Relaxed structures from a DFT study of the etch step (*O)2Si(OH)2 + H2O(g) → (*O)Si(OH)3 + *OH (H2O breaking the Si-O back bond, with a neighbouring group of the surface as the proton's relay; once the site has reacted with 1 H2O) on amorphous SiO2 with 4.1 OH per nm²

They can include metastable forms, forms that only their symmetry keeps from distorting, and reference structures, such as a clean host or a free molecule. Many lattices were held, and may come from another functional. Learned potentials proposed many of the starting structures, and made any amorphous part.

A slab (16 H, 62 O and 29 Si atoms), relaxed in r2SCAN+rVV10 with the first 34 atoms held:
107
Lattice="12.0481 0 0 -0.1842 12.0409 0 0 0 25" pbc="T T F"
H 6.5 8.5 6
H 1.4 2.37 6.22
H 5.89 4.25 6.19
H 11.44 11.55 6.24
O 0.27 11.59 6.62
O 0.77 2.23 6.93
O 8.16 3.64 7.09
H 10.63 4.23 7.21
Si 6.61 3.96 7.44
Si 6.57 8.68 7.45
Si 0.77 0.76 7.65
O 7.19 10.18 7.74
H 2.94 4.14 7.88
Si 9.44 3.98 8.03
O 7.55 7.55 8.09
O 5.08 8.57 8.09
O 2.24 0.4 8.21
O 5.94 2.67 8.15
O 6.49 5.18 8.48
O 9.14 0.08 8.7
O 11.7 0.87 8.78
O 9.07 5.37 8.81
O 3.88 10.75 8.88
O 9.7 2.68 8.95
Si 7.65 6.18 8.97
Si 7.95 10.88 9
Si 10.2 1.18 9.3
Si 4.28 9.27 9.31
Si 3.33 0.06 9.35
O 8.81 9.66 9.65
O 2.97 8.44 9.83
O 6.86 11.43 10.1
O 5.33 9.28 10.56
O 2.31 11.82 10.69
Si 2.988 4.284 9.334
O 2.919 5.874 9.504
O 4.468 1.168 9.66
Si 5.349 2.523 9.66
O 4.376 3.762 9.98
O 1.806 3.538 10.158
O 7.369 6.44 10.541
Si 2.901 7.031 10.6
O 6.516 2.619 10.79
O 10.288 1.038 10.902
Si 9.188 9.503 11.214
O 1.525 6.95 11.417
O 11.7 3.163 11.475
O 4.247 6.985 11.515
O 10.648 10.097 11.462
O 9.016 3.154 11.747
Si 1.254 3.271 11.662
O 9.092 7.973 11.712
Si 7.065 11.48 11.711
Si 10.41 2.313 11.904
Si 5.039 8.361 11.9
Si 7.578 2.434 11.993
Si 7.753 7.07 11.98
Si 1.988 0.26 12.148
O 7.905 0.854 12.095
O 8.118 10.328 12.104
O 1.942 1.9 12.245
H 10.786 6.706 12.291
O 11.33 5.92 12.443
O 0.302 11.798 12.417
O 6.481 7.948 12.508
O 1.511 4.579 12.621
Si 0.884 6.097 12.635
O 5.801 11.317 12.711
Si 11.327 10.633 12.825
O 4.019 9.154 12.865
O 8.176 6.008 13.095
O 2.727 11.524 13.233
O 10.672 1.85 13.421
O -0.01 9.317 13.421
O 7.067 2.828 13.482
O 10.223 11.285 13.84
Si 3.317 10.169 13.919
H 10.453 4.48 13.969
O 1.214 6.975 13.961
Si 5.849 11.32 14.366
Si 10.224 0.737 14.499
Si 0.855 8.471 14.502
O 9.736 4.492 14.614
Si 8.864 5.858 14.575
H 7.937 10.43 14.575
Si 7.304 1.916 14.816
O 2.205 9.338 14.75
O 6.13 0.802 14.894
O 8.678 1.048 14.873
O 9.758 7.191 14.864
O 7.038 10.366 14.919
O 4.48 10.676 14.92
O 7.702 5.757 15.705
O 11.171 0.864 15.799
O -0.036 8.322 15.828
H 7.376 4.857 15.88
O 7.198 2.975 16.047
Si 10.47 7.895 16.163
H 6.832 8.863 16.165
H 11.22 0.095 16.374
H 7.226 7.425 16.583
O 9.709 9.262 16.573
H 8.765 9.059 16.805
H 7.502 2.682 16.91
O 7.203 8.345 16.896
O 10.449 6.75 17.317
H 10.661 7.015 18.214

A slab (16 H, 62 O and 29 Si atoms), relaxed in r2SCAN+rVV10 with the first 34 atoms held:
107
Lattice="12.0481 0 0 -0.1842 12.0409 0 0 0 25" pbc="T T F"
H 6.5 8.5 6
H 1.4 2.37 6.22
H 5.89 4.25 6.19
H 11.44 11.55 6.24
O 0.27 11.59 6.62
O 0.77 2.23 6.93
O 8.16 3.64 7.09
H 10.63 4.23 7.21
Si 6.61 3.96 7.44
Si 6.57 8.68 7.45
Si 0.77 0.76 7.65
O 7.19 10.18 7.74
H 2.94 4.14 7.88
Si 9.44 3.98 8.03
O 7.55 7.55 8.09
O 5.08 8.57 8.09
O 2.24 0.4 8.21
O 5.94 2.67 8.15
O 6.49 5.18 8.48
O 9.14 0.08 8.7
O 11.7 0.87 8.78
O 9.07 5.37 8.81
O 3.88 10.75 8.88
O 9.7 2.68 8.95
Si 7.65 6.18 8.97
Si 7.95 10.88 9
Si 10.2 1.18 9.3
Si 4.28 9.27 9.31
Si 3.33 0.06 9.35
O 8.81 9.66 9.65
O 2.97 8.44 9.83
O 6.86 11.43 10.1
O 5.33 9.28 10.56
O 2.31 11.82 10.69
Si 2.978 4.273 9.339
O 2.854 5.859 9.527
O 4.465 1.171 9.66
Si 5.348 2.527 9.662
O 4.382 3.774 9.974
O 1.818 3.484 10.154
O 7.313 6.437 10.527
Si 2.915 7.029 10.609
O 6.513 2.6 10.799
O 10.289 1.063 10.908
Si 9.168 9.464 11.216
O 11.718 3.168 11.497
O 1.618 7.004 11.53
O 4.302 6.96 11.461
O 10.614 10.082 11.485
Si 1.275 3.27 11.673
O 9.021 7.949 11.718
Si 7.06 11.479 11.703
O 9 3.154 11.787
Si 10.415 2.338 11.916
Si 5.034 8.35 11.884
Si 7.566 2.416 12.014
Si 7.697 7.045 11.965
O 7.919 0.836 12.101
O 8.093 10.304 12.11
Si 1.984 0.25 12.151
O 1.944 1.886 12.267
O 11.387 5.951 12.361
O 0.292 11.787 12.409
O 6.464 7.963 12.53
O 1.594 4.583 12.602
Si 0.896 6.089 12.659
O 5.79 11.306 12.696
O 3.988 9.126 12.834
Si 11.306 10.636 12.831
O 7.983 5.913 13.076
H 10.856 6.446 13.083
O 2.72 11.504 13.24
O 10.668 1.877 13.443
O 7.005 2.76 13.497
O -0.037 9.34 13.462
Si 3.309 10.135 13.903
O 10.212 11.298 13.859
O 1.144 6.95 14.047
H 7.656 10.06 13.95
Si 8.994 5.884 14.35
O 10.178 6.881 14.336
Si 5.875 11.251 14.346
Si 10.214 0.754 14.514
Si 0.815 8.469 14.517
O 2.202 9.305 14.738
H 10.085 4.012 14.814
O 9.18 4.341 14.829
O 7.179 10.342 14.753
O 8.693 1.133 14.919
Si 7.262 1.896 14.861
O 4.504 10.601 14.899
O 6.159 0.698 14.957
O 7.985 6.525 15.682
O 11.164 0.855 15.817
H 8.735 9.454 15.787
O -0.008 8.488 15.915
H 8.442 7.409 15.999
O 7.02 2.869 16.142
O 9.172 8.704 16.224
H 11.359 0.023 16.274
H 7.819 5.911 16.411
H 6.337 2.547 16.735
Si 10.73 8.787 16.788
O 10.928 10.344 17.286
H 10.286 10.658 17.93
O 10.64 7.694 17.989
H 11.45 7.211 18.168

A slab (16 H, 62 O and 29 Si atoms), relaxed in r2SCAN+rVV10 with the first 34 atoms held:
107
Lattice="12.0481 0 0 -0.1842 12.0409 0 0 0 25" pbc="T T F"
H 6.5 8.5 6
H 1.4 2.37 6.22
H 5.89 4.25 6.19
H 11.44 11.55 6.24
O 0.27 11.59 6.62
O 0.77 2.23 6.93
O 8.16 3.64 7.09
H 10.63 4.23 7.21
Si 6.61 3.96 7.44
Si 6.57 8.68 7.45
Si 0.77 0.76 7.65
O 7.19 10.18 7.74
H 2.94 4.14 7.88
Si 9.44 3.98 8.03
O 7.55 7.55 8.09
O 5.08 8.57 8.09
O 2.24 0.4 8.21
O 5.94 2.67 8.15
O 6.49 5.18 8.48
O 9.14 0.08 8.7
O 11.7 0.87 8.78
O 9.07 5.37 8.81
O 3.88 10.75 8.88
O 9.7 2.68 8.95
Si 7.65 6.18 8.97
Si 7.95 10.88 9
Si 10.2 1.18 9.3
Si 4.28 9.27 9.31
Si 3.33 0.06 9.35
O 8.81 9.66 9.65
O 2.97 8.44 9.83
O 6.86 11.43 10.1
O 5.33 9.28 10.56
O 2.31 11.82 10.69
Si 2.972 4.287 9.338
O 2.854 5.871 9.532
O 4.457 1.176 9.656
Si 5.335 2.531 9.653
O 4.375 3.78 9.969
O 1.81 3.513 10.158
O 7.334 6.44 10.532
Si 2.89 7.038 10.619
O 6.497 2.61 10.787
O 10.277 1.056 10.908
Si 9.21 9.471 11.207
O 11.661 3.203 11.405
O 1.553 7.009 11.496
O 4.263 6.973 11.496
O 10.688 10.01 11.496
Si 1.208 3.286 11.65
O 9.072 7.934 11.711
Si 7.082 11.438 11.721
O 8.974 3.152 11.766
Si 10.396 2.353 11.894
Si 5.021 8.367 11.884
Si 7.548 2.409 11.988
Si 7.703 7.076 11.962
O 7.878 0.834 12.116
O 8.162 10.313 12.083
Si 1.995 0.256 12.156
O 1.854 1.892 12.243
H 10.747 6.76 12.229
O 11.296 5.979 12.372
O 6.461 7.985 12.503
O 0.368 11.665 12.477
O 1.457 4.601 12.607
Si 0.828 6.126 12.652
O 3.977 9.159 12.81
O 5.857 11.202 12.754
Si 11.294 10.597 12.881
O 8.008 5.977 13.099
O 2.825 11.607 13.224
O 10.704 1.914 13.408
O 7 2.784 13.478
O 11.831 9.282 13.654
O 10.174 11.363 13.776
Si 3.342 10.203 13.873
O 1.112 6.975 14.021
Si 5.947 11.167 14.413
Si 10.262 0.793 14.481
Si 0.842 8.482 14.588
O 2.181 9.393 14.641
Si 8.13 6.271 14.696
Si 7.291 1.851 14.785
O 6.215 0.669 14.924
O 8.747 1.19 14.922
H 7.339 9.376 14.937
O 4.521 10.58 14.911
O 7.203 10.356 14.988
O 7.952 7.734 15.207
O 6.696 5.369 15.286
O 9.326 5.362 15.298
H 6.837 4.395 15.602
O 11.227 0.839 15.769
H 6.184 5.878 15.929
H 9.625 10.155 15.921
O 7.075 2.962 16.001
H 9.837 5.834 15.978
O 0.259 8.357 16.079
H 11.227 0.005 16.268
H 9.093 7.787 16.36
O 10.388 10.199 16.513
H 7.616 2.841 16.788
O 9.89 7.614 16.95
Si 11.021 8.765 17.003
O 11.58 8.965 18.511
H 0.471 8.829 18.645

A slab (16 H, 62 O and 29 Si atoms), relaxed in r2SCAN+rVV10 with the first 34 atoms held:
107
Lattice="12.0481 0 0 -0.1842 12.0409 0 0 0 25" pbc="T T F"
H 6.5 8.5 6
H 1.4 2.37 6.22
H 5.89 4.25 6.19
H 11.44 11.55 6.24
O 0.27 11.59 6.62
O 0.77 2.23 6.93
O 8.16 3.64 7.09
H 10.63 4.23 7.21
Si 6.61 3.96 7.44
Si 6.57 8.68 7.45
Si 0.77 0.76 7.65
O 7.19 10.18 7.74
H 2.94 4.14 7.88
Si 9.44 3.98 8.03
O 7.55 7.55 8.09
O 5.08 8.57 8.09
O 2.24 0.4 8.21
O 5.94 2.67 8.15
O 6.49 5.18 8.48
O 9.14 0.08 8.7
O 11.7 0.87 8.78
O 9.07 5.37 8.81
O 3.88 10.75 8.88
O 9.7 2.68 8.95
Si 7.65 6.18 8.97
Si 7.95 10.88 9
Si 10.2 1.18 9.3
Si 4.28 9.27 9.31
Si 3.33 0.06 9.35
O 8.81 9.66 9.65
O 2.97 8.44 9.83
O 6.86 11.43 10.1
O 5.33 9.28 10.56
O 2.31 11.82 10.69
Si 2.968 4.278 9.338
O 2.837 5.862 9.537
O 4.459 1.176 9.658
Si 5.338 2.533 9.657
O 4.373 3.781 9.968
O 1.812 3.486 10.154
O 7.333 6.44 10.529
Si 2.893 7.035 10.616
O 6.492 2.614 10.801
O 10.277 1.049 10.906
Si 9.184 9.474 11.22
O 11.669 3.182 11.428
O 1.564 7.013 11.504
O 4.271 6.966 11.482
O 10.655 10.014 11.551
O 8.981 3.162 11.75
Si 1.217 3.268 11.651
O 9.055 7.943 11.718
Si 7.066 11.478 11.706
Si 10.388 2.346 11.894
Si 5.034 8.352 11.881
Si 7.553 2.433 12.003
Si 7.708 7.048 11.97
O 7.89 0.853 12.108
O 8.13 10.332 12.101
Si 1.983 0.24 12.157
O 1.853 1.873 12.252
O 11.313 5.943 12.329
H 10.728 6.71 12.301
O 6.47 7.971 12.511
O 0.35 11.657 12.498
O 1.48 4.588 12.59
Si 0.835 6.105 12.638
O 5.802 11.291 12.699
O 4.002 9.15 12.816
Si 11.295 10.579 12.926
O 8.033 5.952 13.088
O 2.802 11.573 13.222
O 10.663 1.879 13.408
O 7.037 2.813 13.496
O 11.832 9.276 13.721
Si 3.339 10.178 13.871
O 10.178 11.318 13.881
O 1.108 6.945 14.011
H 7.935 10.438 14.344
Si 5.869 11.27 14.351
Si 10.223 0.802 14.516
Si 0.867 8.435 14.609
O 2.199 9.355 14.645
Si 8.144 6.174 14.712
Si 7.265 1.897 14.826
O 7.114 10.343 14.846
O 6.135 0.743 14.9
O 8.679 1.107 14.902
O 4.51 10.608 14.902
O 8.299 7.788 15.021
H 7.526 8.374 15.018
O 9.525 5.465 15.165
O 6.812 5.659 15.455
H 10.32 10.224 15.643
H 6.773 4.716 15.688
O 11.183 0.92 15.799
H 9.916 5.786 15.988
O 7.089 2.949 16.052
O 0.34 8.27 16.114
H 11.238 0.124 16.352
H 9.271 7.86 16.515
O 10.65 10.232 16.553
H 7.278 2.656 16.946
Si 11.193 8.777 17.102
O 9.995 7.691 17.151
O 11.77 8.962 18.598
H 0.653 9.166 18.695

A slab (16 H, 62 O and 29 Si atoms), relaxed in r2SCAN+rVV10 with the first 34 atoms held:
107
Lattice="12.0481 0 0 -0.1842 12.0409 0 0 0 25" pbc="T T F"
H 6.5 8.5 6
H 1.4 2.37 6.22
H 5.89 4.25 6.19
H 11.44 11.55 6.24
O 0.27 11.59 6.62
O 0.77 2.23 6.93
O 8.16 3.64 7.09
H 10.63 4.23 7.21
Si 6.61 3.96 7.44
Si 6.57 8.68 7.45
Si 0.77 0.76 7.65
O 7.19 10.18 7.74
H 2.94 4.14 7.88
Si 9.44 3.98 8.03
O 7.55 7.55 8.09
O 5.08 8.57 8.09
O 2.24 0.4 8.21
O 5.94 2.67 8.15
O 6.49 5.18 8.48
O 9.14 0.08 8.7
O 11.7 0.87 8.78
O 9.07 5.37 8.81
O 3.88 10.75 8.88
O 9.7 2.68 8.95
Si 7.65 6.18 8.97
Si 7.95 10.88 9
Si 10.2 1.18 9.3
Si 4.28 9.27 9.31
Si 3.33 0.06 9.35
O 8.81 9.66 9.65
O 2.97 8.44 9.83
O 6.86 11.43 10.1
O 5.33 9.28 10.56
O 2.31 11.82 10.69
Si 2.986 4.284 9.336
O 2.918 5.874 9.508
O 4.469 1.167 9.659
Si 5.351 2.523 9.662
O 4.374 3.761 9.979
O 1.802 3.544 10.162
O 7.358 6.448 10.536
Si 2.905 7.032 10.602
O 6.514 2.62 10.795
O 10.288 1.04 10.899
Si 9.188 9.504 11.215
O 1.531 6.953 11.427
O 11.693 3.17 11.478
O 4.249 6.99 11.518
O 10.641 10.103 11.467
Si 1.247 3.27 11.665
O 9.086 7.972 11.716
Si 7.06 11.482 11.712
O 9.011 3.152 11.765
Si 10.407 2.308 11.91
Si 5.031 8.372 11.905
Si 7.571 2.427 12.006
Si 7.736 7.078 11.972
O 7.913 0.849 12.076
O 8.113 10.323 12.113
Si 1.998 0.262 12.15
O 1.944 1.903 12.245
H 10.803 6.718 12.264
O 0.315 11.792 12.392
O 11.337 5.933 12.456
O 6.478 7.967 12.509
O 1.507 4.577 12.63
Si 0.899 6.1 12.646
O 5.806 11.314 12.722
Si 11.349 10.631 12.821
O 4.005 9.159 12.867
O 8.137 5.999 13.082
O 2.731 11.529 13.242
O 10.682 1.827 13.411
O 0.019 9.297 13.374
O 7.047 2.792 13.495
H 10.509 4.737 13.818
Si 3.318 10.173 13.934
O 10.293 11.276 13.874
O 1.218 6.969 13.981
H 7.785 10.208 14.182
Si 5.87 11.305 14.384
Si 10.246 0.721 14.518
O 9.861 4.637 14.536
Si 0.848 8.475 14.499
Si 8.81 5.897 14.566
O 8.692 1.035 14.833
Si 7.317 1.889 14.845
O 2.198 9.34 14.762
O 6.136 0.782 14.934
O 9.621 7.281 14.856
O 7.124 10.387 14.866
O 4.492 10.665 14.929
O 7.725 5.653 15.719
O 11.15 0.843 15.84
H 7.347 4.76 15.814
O -0.102 8.325 15.789
H 10.066 3.778 16.031
O 7.312 2.908 16.103
Si 10.375 8.007 16.109
H 8.742 9.563 16.268
H 10.924 1.597 16.409
O 9.682 9.429 16.436
H 8.174 2.948 16.576
O 9.941 3.239 16.846
O 10.32 6.932 17.335
H 10.144 3.843 17.57
H 10.595 7.249 18.198

A slab (16 H, 62 O and 29 Si atoms), relaxed in r2SCAN+rVV10 with the first 34 atoms held:
107
Lattice="12.0481 0 0 -0.1842 12.0409 0 0 0 25" pbc="T T F"
H 6.5 8.5 6
H 1.4 2.37 6.22
H 5.89 4.25 6.19
H 11.44 11.55 6.24
O 0.27 11.59 6.62
O 0.77 2.23 6.93
O 8.16 3.64 7.09
H 10.63 4.23 7.21
Si 6.61 3.96 7.44
Si 6.57 8.68 7.45
Si 0.77 0.76 7.65
O 7.19 10.18 7.74
H 2.94 4.14 7.88
Si 9.44 3.98 8.03
O 7.55 7.55 8.09
O 5.08 8.57 8.09
O 2.24 0.4 8.21
O 5.94 2.67 8.15
O 6.49 5.18 8.48
O 9.14 0.08 8.7
O 11.7 0.87 8.78
O 9.07 5.37 8.81
O 3.88 10.75 8.88
O 9.7 2.68 8.95
Si 7.65 6.18 8.97
Si 7.95 10.88 9
Si 10.2 1.18 9.3
Si 4.28 9.27 9.31
Si 3.33 0.06 9.35
O 8.81 9.66 9.65
O 2.97 8.44 9.83
O 6.86 11.43 10.1
O 5.33 9.28 10.56
O 2.31 11.82 10.69
Si 2.995 4.283 9.337
O 2.927 5.874 9.51
O 4.469 1.166 9.658
Si 5.356 2.519 9.665
O 4.384 3.76 9.981
O 1.812 3.546 10.166
O 7.35 6.438 10.539
Si 2.907 7.032 10.602
O 6.522 2.603 10.797
O 10.297 1.047 10.901
Si 9.187 9.485 11.208
O 1.534 6.959 11.426
O 10.653 10.064 11.438
O 11.695 3.183 11.467
O 4.249 6.992 11.522
Si 1.248 3.276 11.666
O 9.081 7.953 11.707
Si 7.068 11.478 11.711
O 9.014 3.15 11.774
Si 10.417 2.317 11.911
Si 5.028 8.375 11.907
Si 7.578 2.413 12.011
Si 7.728 7.069 11.974
Si 1.99 0.262 12.148
O 7.936 0.837 12.079
O 8.104 10.299 12.102
O 1.933 1.902 12.246
H 10.805 6.731 12.232
O 11.335 5.946 12.436
O 0.306 11.785 12.38
O 6.476 7.969 12.511
O 1.504 4.586 12.631
Si 0.895 6.109 12.643
O 5.811 11.324 12.722
Si 11.328 10.629 12.794
O 4.005 9.165 12.87
O 8.118 6.001 13.102
O 2.722 11.531 13.243
O 10.71 1.851 13.419
O -0.009 9.32 13.411
O 7.05 2.773 13.496
H 10.536 4.8 13.84
O 10.206 11.288 13.764
Si 3.316 10.179 13.936
O 1.203 6.983 13.977
H 7.675 10.072 14.075
Si 5.881 11.313 14.384
Si 10.25 0.716 14.476
Si 0.837 8.483 14.511
O 9.914 4.743 14.583
Si 8.843 5.978 14.566
O 9.582 7.419 14.782
O 2.192 9.347 14.764
O 7.151 10.388 14.827
O 8.725 1.065 14.868
Si 7.336 1.908 14.87
O 4.496 10.677 14.923
O 6.175 0.773 14.963
O 11.255 0.796 15.734
O 7.805 5.76 15.781
O -0.108 8.319 15.81
H 7.408 4.873 15.87
H 8.811 9.808 16.001
O 7.301 2.955 16.095
Si 10.338 8.135 16.056
H 10.053 3.84 16.239
O 9.722 9.622 16.266
H 11.152 0.129 16.419
H 8.153 3.042 16.603
O 9.724 3.391 17.04
O 10.204 7.162 17.352
H 9.306 6.87 17.543
H 9.953 3.974 17.77

A slab (16 H, 62 O and 29 Si atoms), relaxed in r2SCAN+rVV10 with the first 34 atoms held:
107
Lattice="12.0481 0 0 -0.1842 12.0409 0 0 0 25" pbc="T T F"
H 6.5 8.5 6
H 1.4 2.37 6.22
H 5.89 4.25 6.19
H 11.44 11.55 6.24
O 0.27 11.59 6.62
O 0.77 2.23 6.93
O 8.16 3.64 7.09
H 10.63 4.23 7.21
Si 6.61 3.96 7.44
Si 6.57 8.68 7.45
Si 0.77 0.76 7.65
O 7.19 10.18 7.74
H 2.94 4.14 7.88
Si 9.44 3.98 8.03
O 7.55 7.55 8.09
O 5.08 8.57 8.09
O 2.24 0.4 8.21
O 5.94 2.67 8.15
O 6.49 5.18 8.48
O 9.14 0.08 8.7
O 11.7 0.87 8.78
O 9.07 5.37 8.81
O 3.88 10.75 8.88
O 9.7 2.68 8.95
Si 7.65 6.18 8.97
Si 7.95 10.88 9
Si 10.2 1.18 9.3
Si 4.28 9.27 9.31
Si 3.33 0.06 9.35
O 8.81 9.66 9.65
O 2.97 8.44 9.83
O 6.86 11.43 10.1
O 5.33 9.28 10.56
O 2.31 11.82 10.69
Si 2.987 4.284 9.334
O 2.916 5.874 9.505
O 4.468 1.168 9.66
Si 5.349 2.524 9.66
O 4.376 3.763 9.979
O 1.805 3.538 10.157
O 7.37 6.442 10.541
Si 2.904 7.031 10.6
O 6.515 2.621 10.791
O 10.286 1.037 10.902
Si 9.186 9.506 11.215
O 1.53 6.954 11.422
O 11.7 3.159 11.476
O 4.251 6.984 11.511
O 10.643 10.106 11.463
O 9.017 3.155 11.746
Si 1.253 3.269 11.661
O 9.094 7.975 11.711
Si 7.063 11.48 11.711
Si 10.409 2.311 11.904
Si 5.041 8.361 11.901
Si 7.578 2.435 11.993
Si 7.754 7.071 11.978
Si 1.988 0.259 12.148
O 7.903 0.855 12.094
O 8.116 10.329 12.106
O 1.944 1.899 12.245
H 10.785 6.708 12.279
O 11.328 5.919 12.425
O 0.299 11.803 12.415
O 6.483 7.948 12.509
O 1.507 4.578 12.621
Si 0.881 6.096 12.631
O 5.798 11.318 12.71
Si 11.328 10.635 12.826
O 4.02 9.152 12.866
O 8.179 6.005 13.09
O 2.723 11.519 13.232
O 10.666 1.849 13.42
O -0.004 9.316 13.408
O 7.073 2.829 13.484
H 10.458 4.524 13.929
Si 3.314 10.164 13.919
O 10.234 11.283 13.854
O 1.197 6.966 13.966
Si 5.845 11.318 14.366
Si 10.225 0.738 14.504
Si 0.846 8.47 14.5
O 9.785 4.537 14.621
Si 8.869 5.88 14.57
H 7.932 10.429 14.587
O 2.202 9.329 14.745
Si 7.304 1.911 14.816
O 6.127 0.802 14.891
O 8.676 1.04 14.873
O 9.751 7.219 14.856
O 7.03 10.362 14.92
O 4.474 10.677 14.919
O 7.72 5.747 15.706
O 11.168 0.891 15.803
O -0.048 8.327 15.822
H 7.392 4.844 15.865
O 7.207 2.973 16.045
Si 10.476 7.861 16.196
H 6.815 8.865 16.163
H 11.226 0.138 16.399
H 7.167 7.417 16.587
O 9.683 9.17 16.685
H 7.49 2.673 16.914
O 7.149 8.335 16.903
H 8.733 8.961 16.895
H 10.911 5.89 17.186
O 10.516 6.745 17.374

A slab (16 H, 62 O and 29 Si atoms), relaxed in r2SCAN+rVV10 with the first 34 atoms held:
107
Lattice="12.0481 0 0 -0.1842 12.0409 0 0 0 25" pbc="T T F"
H 6.5 8.5 6
H 1.4 2.37 6.22
H 5.89 4.25 6.19
H 11.44 11.55 6.24
O 0.27 11.59 6.62
O 0.77 2.23 6.93
O 8.16 3.64 7.09
H 10.63 4.23 7.21
Si 6.61 3.96 7.44
Si 6.57 8.68 7.45
Si 0.77 0.76 7.65
O 7.19 10.18 7.74
H 2.94 4.14 7.88
Si 9.44 3.98 8.03
O 7.55 7.55 8.09
O 5.08 8.57 8.09
O 2.24 0.4 8.21
O 5.94 2.67 8.15
O 6.49 5.18 8.48
O 9.14 0.08 8.7
O 11.7 0.87 8.78
O 9.07 5.37 8.81
O 3.88 10.75 8.88
O 9.7 2.68 8.95
Si 7.65 6.18 8.97
Si 7.95 10.88 9
Si 10.2 1.18 9.3
Si 4.28 9.27 9.31
Si 3.33 0.06 9.35
O 8.81 9.66 9.65
O 2.97 8.44 9.83
O 6.86 11.43 10.1
O 5.33 9.28 10.56
O 2.31 11.82 10.69
Si 2.973 4.283 9.339
O 2.864 5.87 9.532
O 4.46 1.174 9.657
Si 5.342 2.53 9.661
O 4.372 3.775 9.971
O 1.805 3.52 10.166
O 7.312 6.451 10.52
Si 2.888 7.038 10.616
O 6.488 2.618 10.812
O 10.295 1.055 10.905
Si 9.195 9.469 11.215
O 11.669 3.208 11.452
O 1.53 6.988 11.475
O 4.247 6.983 11.511
O 10.673 10.004 11.519
O 8.986 3.166 11.733
Si 1.221 3.279 11.663
O 9.062 7.928 11.695
Si 7.085 11.463 11.714
Si 10.391 2.346 11.897
Si 5.026 8.369 11.891
Si 7.564 2.427 12.003
Si 7.696 7.059 11.959
O 7.903 0.849 12.091
O 8.149 10.322 12.093
Si 1.994 0.25 12.156
O 1.866 1.886 12.248
H 10.807 6.747 12.219
O 11.323 5.985 12.523
O 6.466 7.984 12.511
O 0.363 11.666 12.465
O 1.493 4.589 12.624
Si 0.891 6.116 12.683
O 5.843 11.27 12.737
O 3.991 9.174 12.818
Si 11.322 10.569 12.892
O 7.998 5.938 13.057
O 2.813 11.599 13.23
O 10.646 1.892 13.413
O 7.086 2.795 13.513
O -0.128 9.248 13.606
O 10.241 11.316 13.848
Si 3.351 10.207 13.884
O 1.225 6.962 14.034
H 10.396 5.504 14.173
Si 5.907 11.261 14.392
Si 10.276 0.765 14.51
Si 8.356 6.18 14.65
Si 0.9 8.461 14.587
O 2.218 9.395 14.686
Si 7.332 1.866 14.834
H 7.697 8.376 14.838
O 6.173 0.743 14.922
O 8.715 1.022 14.899
O 9.794 5.501 14.935
O 8.483 7.805 14.872
O 7.104 10.316 14.948
O 4.526 10.617 14.912
H 8.002 10.667 14.998
O 7.205 5.639 15.627
O 11.228 0.948 15.781
H 7.134 4.682 15.782
H 9.48 8.771 15.894
O 7.223 2.912 16.075
O 0.257 8.316 16.054
H 11.528 0.164 16.283
O 9.917 9.488 16.403
H 7.536 2.621 16.935
Si 11.384 9.261 17.017
O -0.068 10.791 17.104
H 0.686 10.927 17.683
O 11.463 8.649 18.518
H 11.62 7.707 18.608

A slab (16 H, 62 O and 29 Si atoms), relaxed in r2SCAN+rVV10 with the first 34 atoms held:
107
Lattice="12.0481 0 0 -0.1842 12.0409 0 0 0 25" pbc="T T F"
H 6.5 8.5 6
H 1.4 2.37 6.22
H 5.89 4.25 6.19
H 11.44 11.55 6.24
O 0.27 11.59 6.62
O 0.77 2.23 6.93
O 8.16 3.64 7.09
H 10.63 4.23 7.21
Si 6.61 3.96 7.44
Si 6.57 8.68 7.45
Si 0.77 0.76 7.65
O 7.19 10.18 7.74
H 2.94 4.14 7.88
Si 9.44 3.98 8.03
O 7.55 7.55 8.09
O 5.08 8.57 8.09
O 2.24 0.4 8.21
O 5.94 2.67 8.15
O 6.49 5.18 8.48
O 9.14 0.08 8.7
O 11.7 0.87 8.78
O 9.07 5.37 8.81
O 3.88 10.75 8.88
O 9.7 2.68 8.95
Si 7.65 6.18 8.97
Si 7.95 10.88 9
Si 10.2 1.18 9.3
Si 4.28 9.27 9.31
Si 3.33 0.06 9.35
O 8.81 9.66 9.65
O 2.97 8.44 9.83
O 6.86 11.43 10.1
O 5.33 9.28 10.56
O 2.31 11.82 10.69
Si 2.983 4.284 9.339
O 2.879 5.872 9.527
O 4.461 1.173 9.657
Si 5.349 2.525 9.663
O 4.378 3.771 9.974
O 1.81 3.529 10.168
O 7.3 6.462 10.516
Si 2.89 7.037 10.614
O 6.504 2.607 10.804
O 10.299 1.055 10.903
Si 9.192 9.467 11.216
O 11.667 3.221 11.444
O 1.527 6.978 11.465
O 4.244 6.986 11.517
O 10.662 10.014 11.531
Si 1.22 3.282 11.661
O 9.058 7.924 11.694
Si 7.083 11.461 11.718
O 8.988 3.156 11.774
Si 10.398 2.345 11.892
Si 5.017 8.377 11.893
Si 7.555 2.415 12.022
Si 7.685 7.068 11.955
O 7.914 0.84 12.091
O 8.142 10.311 12.093
Si 1.997 0.25 12.157
O 1.857 1.886 12.246
H 10.812 6.753 12.245
O 11.328 5.986 12.534
O 6.457 7.991 12.519
O 0.365 11.664 12.465
O 1.491 4.586 12.632
Si 0.898 6.118 12.686
O 5.842 11.258 12.736
O 3.978 9.178 12.816
Si 11.329 10.567 12.899
O 7.97 5.92 13.036
O 2.813 11.605 13.235
O 10.71 1.86 13.393
O 7.032 2.786 13.506
O -0.123 9.242 13.604
Si 3.356 10.215 13.894
O 10.273 11.304 13.904
O 1.241 6.968 14.03
H 10.424 5.306 14.103
Si 5.936 11.251 14.397
Si 10.218 0.771 14.474
Si 8.456 6.106 14.588
Si 0.906 8.464 14.595
H 7.415 9.542 14.567
O 2.22 9.4 14.69
O 9.789 5.233 14.837
O 8.56 7.717 14.761
O 6.193 0.716 14.946
O 8.715 1.137 14.876
Si 7.279 1.913 14.883
O 7.221 10.42 14.927
O 4.543 10.606 14.909
H 9.096 8.141 15.473
O 7.361 5.485 15.636
O 11.169 0.829 15.806
H 6.639 6.06 15.901
H 7.215 3.815 16.044
O 0.235 8.305 16.042
O 7.138 2.848 16.167
H 9.467 10.067 16.174
H 11.084 1.609 16.364
O 9.848 9.238 16.485
H 11.655 11.461 16.689
Si 11.4 9.216 17.058
O -0.08 10.713 17.228
O 11.46 8.393 18.448
H 11.088 8.81 19.227
